Relaxed structures from a DFT study of a free-standing (001) film of 10 cation layers cut from rutile (P42/mnm) TiO2; 2×2 cell, with 4 NH3 taken up on each face per 84 Å² cell

They can include metastable forms, forms that only their symmetry keeps from distorting, and reference structures, such as a clean host or a free molecule. Many lattices were held, and may come from another functional. Learned potentials proposed many of the starting structures, and made any amorphous part.

A film (24 H, 8 N, 80 O and 40 Ti atoms), relaxed in r2SCAN+rVV10:
152
Lattice="9.1678 0 0 0 9.1678 0 0 0 32.3" pbc="T T F"
H 4.377 0.985 7.017
H 4.411 5.587 7.04
H 8.145 4.682 7.073
H 7.919 9.058 7.217
H 8.675 1.363 7.304
H 2.852 0.525 7.511
H 2.899 5.059 7.501
H 8.666 6.22 7.468
N 8.281 0.6 7.843
N 3.738 0.924 7.8
N 8.233 5.371 7.81
N 3.754 5.508 7.806
H 3.516 6.454 8.142
H 3.55 1.879 8.152
H 7.29 5.606 8.167
H 6.7 1.097 8.714
O 5.965 1.305 9.359
O 3.258 3.243 9.417
O 1.334 5.913 9.443
O 5.932 5.866 9.432
O 3.254 7.826 9.422
O 1.336 1.326 9.469
O 7.845 3.26 9.499
O 7.862 7.759 9.495
Ti 9.043 0.116 9.643
Ti 4.448 0.04 9.727
Ti 4.483 4.666 9.746
Ti 9.091 4.704 9.752
Ti 2.222 2.347 10.671
Ti 2.188 6.939 10.692
Ti 6.822 6.92 10.682
Ti 6.928 2.446 10.796
O 0.887 8.273 10.939
O 5.466 8.279 10.945
O 8.199 0.937 10.987
O 3.666 0.959 10.986
O 0.897 3.707 10.962
O 5.455 3.664 10.967
O 3.634 5.532 11.008
O 8.226 5.519 11.041
O 1.373 1.39 12.399
O 5.962 1.389 12.439
O 3.183 3.206 12.424
O 7.767 3.197 12.406
O 1.38 5.982 12.413
O 5.947 5.961 12.426
O 3.188 7.8 12.413
O 7.762 7.787 12.415
Ti 4.592 4.549 12.629
Ti 0.048 4.584 12.635
Ti 0.01 9.136 12.569
Ti 4.621 9.15 12.62
Ti 2.3 2.259 13.745
Ti 6.876 6.848 13.746
Ti 6.87 2.243 13.796
Ti 2.324 6.886 13.752
O 3.682 0.894 13.935
O 8.272 0.9 13.923
O 3.673 5.481 13.948
O 8.264 5.474 13.941
O 0.898 8.262 13.928
O 5.485 8.255 13.948
O 0.901 3.667 13.953
O 5.487 3.672 13.952
O 1.389 1.381 15.393
O 5.975 1.384 15.389
O 3.191 3.189 15.396
O 7.772 3.186 15.4
O 1.379 5.971 15.388
O 5.966 5.967 15.39
O 3.185 7.776 15.385
O 7.777 7.775 15.383
Ti 0 9.16 15.522
Ti 4.555 4.589 15.56
Ti 9.156 4.58 15.567
Ti 4.56 9.158 15.568
Ti 2.28 2.295 16.749
Ti 2.264 6.864 16.737
Ti 6.866 6.879 16.73
Ti 6.861 2.298 16.752
O 3.68 0.906 16.909
O 8.267 0.899 16.902
O 0.9 3.679 16.909
O 5.478 3.675 16.913
O 3.67 5.485 16.908
O 8.259 5.485 16.906
O 0.897 8.267 16.895
O 5.482 8.265 16.902
O 7.776 3.195 18.349
O 5.966 5.969 18.348
O 3.192 7.786 18.345
O 7.777 7.782 18.342
O 1.392 1.388 18.368
O 5.975 1.391 18.364
O 3.192 3.192 18.366
O 1.389 5.98 18.354
Ti 9.162 0.048 18.49
Ti 4.614 4.566 18.542
Ti 4.59 0.023 18.558
Ti 0.003 4.603 18.553
Ti 2.306 2.317 19.718
Ti 6.912 2.299 19.685
Ti 2.342 6.872 19.665
Ti 6.879 6.896 19.664
O 3.663 0.895 19.895
O 8.252 0.895 19.857
O 0.885 3.664 19.879
O 5.48 3.652 19.885
O 3.67 5.472 19.886
O 8.239 5.489 19.868
O 5.475 8.247 19.874
O 0.89 8.255 19.89
O 1.326 1.344 21.306
O 5.958 1.326 21.308
O 1.348 5.934 21.255
O 5.925 5.922 21.284
O 3.187 7.747 21.335
O 7.75 7.783 21.328
O 3.177 3.181 21.353
O 7.758 3.172 21.352
Ti 0.055 9.004 21.495
Ti 4.477 4.513 21.601
Ti 9.114 4.531 21.615
Ti 4.516 9.102 21.627
Ti 2.212 6.746 22.546
Ti 6.776 6.784 22.548
Ti 6.737 2.242 22.573
Ti 2.164 2.165 22.653
O 3.633 0.966 22.819
O 0.993 3.693 22.794
O 0.971 8.194 22.797
O 8.255 0.986 22.94
O 5.55 3.628 22.874
O 3.626 5.542 22.853
O 8.221 5.582 22.863
O 5.551 8.208 22.878
H 8.989 1.185 23.586
H 5.837 0.402 24.147
H 0.409 5.842 24.129
H 5.809 4.997 24.151
N 6.02 1.358 24.496
N 1.41 1.682 24.454
N 6.046 5.943 24.489
N 1.352 6.077 24.486
H 5.131 1.755 24.778
H 1.786 5.228 24.828
H 5.191 6.392 24.795
H 1.803 0.918 24.992
H 1.048 2.391 25.081
H 1.264 6.767 25.222
H 6.655 1.304 25.283
H 6.704 5.863 25.254

A film (24 H, 8 N, 80 O and 40 Ti atoms), relaxed in r2SCAN+rVV10:
152
Lattice="9.1678 0 0 0 9.1678 0 0 0 32.3" pbc="T T F"
H 8.999 0.997 7.046
H 8.951 5.569 7.015
H 3.553 0.098 7.074
H 3.337 4.463 7.224
H 4.092 5.936 7.308
H 7.487 0.467 7.504
H 4.077 1.636 7.469
H 7.426 5.113 7.513
N 3.643 0.786 7.811
N 8.341 0.918 7.81
N 3.697 5.175 7.848
N 8.314 5.51 7.8
H 8.102 1.864 8.146
H 2.702 1.022 8.171
H 8.128 6.465 8.153
H 2.114 5.676 8.715
O 1.347 1.28 9.439
O 5.914 1.326 9.444
O 7.836 3.239 9.422
O 1.378 5.885 9.358
O 7.839 7.824 9.42
O 3.275 3.17 9.502
O 5.917 5.906 9.471
O 3.258 7.841 9.5
Ti 9.026 4.623 9.722
Ti 4.456 4.695 9.651
Ti 4.503 0.117 9.751
Ti 9.067 0.078 9.753
Ti 2.237 2.332 10.689
Ti 6.768 2.352 10.695
Ti 6.802 6.927 10.671
Ti 2.341 7.027 10.797
O 0.878 3.693 10.946
O 5.469 3.684 10.944
O 3.64 0.93 11.045
O 8.217 0.947 11.012
O 3.611 5.518 10.991
O 8.247 5.539 10.985
O 0.87 8.244 10.972
O 5.477 8.288 10.961
O 1.361 1.378 12.436
O 5.961 1.393 12.413
O 3.173 3.198 12.425
O 7.771 3.213 12.414
O 1.374 5.969 12.44
O 5.955 5.971 12.402
O 3.182 7.777 12.407
O 7.764 7.788 12.424
Ti 4.627 0.001 12.63
Ti 4.591 4.544 12.586
Ti 0.042 4.554 12.608
Ti 0.005 9.141 12.642
Ti 6.883 6.844 13.738
Ti 2.292 2.26 13.762
Ti 6.902 2.3 13.756
Ti 2.284 6.823 13.797
O 3.679 0.887 13.943
O 5.477 3.669 13.932
O 3.682 5.48 13.93
O 8.266 5.472 13.933
O 8.255 0.899 13.953
O 0.898 3.669 13.95
O 5.481 8.248 13.954
O 0.905 8.256 13.957
O 1.387 1.384 15.412
O 5.961 1.38 15.388
O 3.187 3.185 15.401
O 7.764 3.193 15.386
O 1.385 5.966 15.388
O 5.971 5.957 15.388
O 3.188 7.768 15.398
O 7.776 7.769 15.393
Ti 9.128 4.585 15.539
Ti 4.57 4.581 15.555
Ti 4.579 9.149 15.555
Ti 9.157 9.163 15.582
Ti 6.849 2.271 16.74
Ti 6.856 6.872 16.731
Ti 2.295 2.291 16.759
Ti 2.288 6.871 16.755
O 3.677 0.896 16.916
O 8.258 0.905 16.914
O 0.89 3.68 16.906
O 5.472 3.671 16.907
O 3.67 5.48 16.901
O 8.266 5.484 16.902
O 0.9 8.256 16.92
O 5.48 8.256 16.902
O 5.971 1.383 18.348
O 7.771 3.202 18.337
O 7.778 7.784 18.348
O 1.388 1.379 18.38
O 3.171 3.187 18.39
O 1.393 5.959 18.363
O 5.976 5.968 18.36
O 3.189 7.774 18.352
Ti 4.57 0.045 18.532
Ti 0.044 4.561 18.489
Ti 4.579 4.553 18.557
Ti 0.01 9.161 18.578
Ti 2.255 2.275 19.737
Ti 6.904 2.311 19.672
Ti 2.317 6.887 19.684
Ti 6.864 6.91 19.661
O 3.67 0.898 19.879
O 8.266 0.922 19.889
O 0.866 3.652 19.871
O 5.471 3.653 19.872
O 3.674 5.487 19.895
O 8.259 5.481 19.878
O 0.897 8.231 19.899
O 5.47 8.242 19.869
O 5.928 1.323 21.263
O 7.691 3.221 21.308
O 1.361 5.871 21.326
O 5.958 5.95 21.279
O 3.171 7.753 21.325
O 1.411 1.322 21.351
O 3.174 3.239 21.393
O 7.78 7.817 21.354
Ti 8.98 4.619 21.475
Ti 4.514 4.594 21.636
Ti 4.563 9.037 21.573
Ti 0.005 0.018 21.673
Ti 6.814 6.826 22.547
Ti 6.713 2.206 22.552
Ti 2.181 6.792 22.579
Ti 2.408 2.181 22.677
O 3.689 0.889 22.813
O 0.745 3.433 22.809
O 8.233 5.566 22.833
O 8.263 1.129 22.854
O 5.562 3.663 22.858
O 3.676 5.63 22.857
O 0.961 8.195 22.877
O 5.574 8.212 22.872
H 0.109 2.699 22.955
H 5.735 0.456 24.198
H 5.859 5.038 24.168
H 0.478 5.637 24.169
N 5.988 1.41 24.49
N 1.433 5.879 24.463
N 6.109 5.982 24.502
N 2.402 2.433 24.647
H 1.942 5.021 24.666
H 5.144 1.898 24.777
H 5.257 6.429 24.819
H 1.558 2.773 25.094
H 2.79 1.696 25.226
H 6.655 1.359 25.251
H 6.766 5.891 25.267
H 1.387 6.469 25.285

A film (24 H, 8 N, 80 O and 40 Ti atoms), relaxed in r2SCAN+rVV10:
152
Lattice="9.1678 0 0 0 9.1678 0 0 0 32.3" pbc="T T F"
H 3.624 5.35 7.022
H 4.87 3.413 7.075
H 1.106 0.243 7.158
H 1.274 4.244 7.235
H 9.012 3.428 7.286
H 0.571 7.859 7.321
H 6.31 4.154 7.438
N 5.535 3.618 7.811
N 0.922 8.668 7.824
N 0.566 3.861 7.851
H 3.876 6.714 7.917
N 3.574 5.734 7.958
H 5.893 2.721 8.164
H 2.723 8.602 8.208
H 2.592 5.766 8.255
O 3.71 8.57 8.381
H 1.083 2.235 8.729
O 6.003 1.373 9.378
O 1.249 1.545 9.424
O 6.014 5.916 9.44
O 3.277 3.279 9.502
O 7.817 3.342 9.54
O 1.317 6.046 9.546
O 7.876 7.874 9.484
Ti 4.676 4.654 9.602
Ti 0.116 9.035 9.607
Ti 4.715 0.165 9.706
Ti 0.117 4.585 9.658
Ti 6.974 2.331 10.701
Ti 6.927 6.874 10.68
Ti 2.417 2.426 10.767
O 8.306 0.922 10.945
O 3.703 5.598 10.905
O 5.434 8.211 10.935
O 3.63 0.888 10.959
O 0.957 3.736 11.017
O 5.494 3.69 10.969
O 8.27 5.522 11.006
O 1.068 8.328 10.96
Ti 2.136 6.681 11.053
O 1.384 1.435 12.447
O 5.945 1.357 12.422
O 3.204 3.231 12.408
O 7.756 3.179 12.423
O 5.985 5.996 12.419
O 7.798 7.826 12.412
Ti 9.142 0.128 12.528
Ti 4.648 4.631 12.545
O 1.359 5.971 12.494
O 3.169 7.753 12.455
Ti 9.034 4.547 12.573
Ti 4.549 9.135 12.592
Ti 6.906 6.938 13.742
Ti 6.777 2.247 13.771
Ti 2.279 2.329 13.782
O 3.668 0.906 13.922
O 8.262 0.937 13.932
O 0.882 3.708 13.938
O 5.484 3.702 13.917
O 3.684 5.498 13.927
O 8.247 5.5 13.946
Ti 2.304 6.985 13.931
O 0.896 8.3 13.924
O 5.468 8.269 13.94
O 1.391 1.413 15.392
O 5.966 1.411 15.384
O 3.191 3.214 15.395
O 7.766 3.213 15.395
O 1.388 6.002 15.406
O 5.964 5.992 15.387
O 3.181 7.796 15.419
O 7.774 7.804 15.376
Ti 0.004 0.008 15.501
Ti 4.539 4.644 15.498
Ti 9.165 4.575 15.518
Ti 4.589 0.029 15.558
Ti 6.873 2.353 16.746
Ti 6.873 6.869 16.725
Ti 2.282 2.317 16.758
Ti 2.255 6.86 16.821
O 3.681 0.926 16.904
O 8.266 0.924 16.895
O 0.902 3.704 16.899
O 5.473 3.701 16.896
O 3.67 5.507 16.898
O 8.269 5.51 16.892
O 0.897 8.29 16.893
O 5.483 8.29 16.895
O 7.773 3.219 18.34
O 5.97 5.989 18.337
O 3.19 7.802 18.348
O 7.777 7.807 18.338
O 1.392 1.413 18.363
O 5.975 1.413 18.362
O 3.193 3.214 18.362
O 1.394 6.004 18.367
Ti 4.599 0.053 18.541
Ti 9.157 0.07 18.467
Ti 4.634 4.568 18.51
Ti 9.159 4.623 18.532
Ti 2.304 2.34 19.717
Ti 6.914 2.308 19.684
Ti 2.371 6.891 19.699
Ti 6.879 6.925 19.657
O 3.662 0.914 19.886
O 8.255 0.92 19.851
O 0.882 3.688 19.867
O 5.483 3.675 19.875
O 3.677 5.493 19.875
O 8.24 5.511 19.857
O 0.892 8.281 19.884
O 5.472 8.267 19.866
O 5.959 1.349 21.298
O 1.329 1.369 21.302
O 3.178 3.207 21.344
O 7.756 3.194 21.345
O 5.926 5.947 21.276
O 1.352 5.958 21.253
O 3.185 7.765 21.34
O 7.751 7.806 21.317
Ti 0.063 9.023 21.475
Ti 4.477 4.54 21.586
Ti 9.111 4.551 21.597
Ti 4.518 9.129 21.618
Ti 6.779 6.809 22.539
Ti 2.166 2.193 22.648
Ti 6.736 2.266 22.567
Ti 2.204 6.764 22.557
O 3.637 0.992 22.809
O 0.993 3.717 22.781
O 3.625 5.565 22.847
O 0.971 8.215 22.792
O 8.252 1.009 22.931
O 5.551 3.652 22.863
O 8.222 5.604 22.85
O 5.553 8.233 22.868
H 8.984 1.204 23.577
H 5.836 0.425 24.139
H 5.81 5.021 24.138
H 0.397 5.852 24.121
N 6.017 1.382 24.489
N 1.423 1.713 24.453
N 6.048 5.966 24.478
N 1.339 6.083 24.486
H 5.126 1.778 24.769
H 1.77 5.23 24.821
H 5.192 6.415 24.783
H 1.817 0.95 24.991
H 1.049 2.417 25.079
H 6.703 5.884 25.245
H 1.248 6.765 25.229
H 6.65 1.328 25.278
